SnRhF6 (R-3)

The starting structure is a guess, made by putting other elements into another crystal's structure, and relaxing or resizing it with learned potentials.

Method
r2SCAN: meta-GGA DFT (VASP), gave the structure
PBEsol: plane-wave DFT (VASP), relaxed for itself
RPA@r2SCAN: random-phase approximation (VASP), at the r2SCAN geometry

Computing times, on virtual CPUs of a shared AMD EPYC server
Method | k-points | One run
r2SCAN (VASP) | 8×8×8 | not given
r2SCAN (GPAW) | 8×8×8 | 9.3 min on 8 CPUs
PBEsol (VASP) | 8×8×8 | not given
RPA@r2SCAN (VASP) | n/a | not given
One run is the wall time to compute the 8-atom cell from scratch, at fixed geometry with those k-points, plus any analysis of its bands, orbitals and charges, which differs between methods. The RPA's time for a cell covers about twenty starts of its program, on the primitive cell and several k-meshes, which count as one run.

A machine-learned potential finds that this structure, once disturbed, distorts and gains at least 14 meV per atom. The RPA's numerical error is about 5 meV per atom in a crystal with a clear gap and 15 in one without (40 in a magnetic metal), or at times three times that, so it doesn't resolve smaller differences. The density of states is a broadened average over interpolated bands, and can be 20% or more from the value at the Fermi level itself.

Structure
Trigonal, R-3 (No. 148, hexagonal axes), with a = 5.246 Å, c = 14.396 Å
F 18f (0.0399, 0.3378, 0.0852)
Rh 3a (0, 0, 0)
Sn 3b (0, 0, 1/2)

Properties
Formation energy (eV/atom): r2SCAN gives −2.137, PBEsol gives −1.896, RPA@r2SCAN gives −1.976
Volume per atom (Å³): r2SCAN gives 14.30, PBEsol gives 14.79
Density of states at E_F (states/eV per atom): r2SCAN gives 0.33, PBEsol gives 0.32

It has no band gap in r2SCAN, and the states at the Fermi level are mainly Rh d. The hybrid HSE06 in the program VASP has no result, as it failed a test of convergence. PBEsol+DMFT in the program w2dynamics has no result, as its moments came out too far above those with which the cell was relaxed.

Stability
At 0 K, the machine-learned potential SevenNet-l3i5 finds no imaginary vibration in a supercell of 64 atoms.